Relaxed crystal structures

MoMnSi (Pnma), relaxed in r2SCAN:
{"group": "Pnma", "cell": {"a": 6.28, "b": 3.462, "c": 7.478}, "sites": [["Mo", "4c", 0.0445, 0.25, 0.6761], ["Mn", "4c", 0.1352, 0.25, 0.0615], ["Si", "4c", 0.2478, 0.25, 0.3683]]}

MoMnGe (Pnma), relaxed in r2SCAN:
{"group": "Pnma", "cell": {"a": 6.457, "b": 3.505, "c": 7.738}, "sites": [["Mo", "4c", 0.0557, 0.25, 0.6835], ["Mn", "4c", 0.1286, 0.25, 0.0669], ["Ge", "4c", 0.2351, 0.25, 0.3743]]}

TiMoMn2Si2 (Pmc21), relaxed in r2SCAN:
{"group": "Pmc2_1", "cell": {"a": 3.469, "b": 7.472, "c": 6.224}, "sites": [["Mo", "2a", 0, 0.4237, 0.04], ["Ti", "2b", 0.5, 0.0784, 0.9614], ["Mn", "2a", 0, 0.8137, 0.1403], ["Mn", "2b", 0.5, 0.6898, 0.863], ["Si", "2a", 0, 0.1195, 0.2595], ["Si", "2b", 0.5, 0.3823, 0.7417]]}
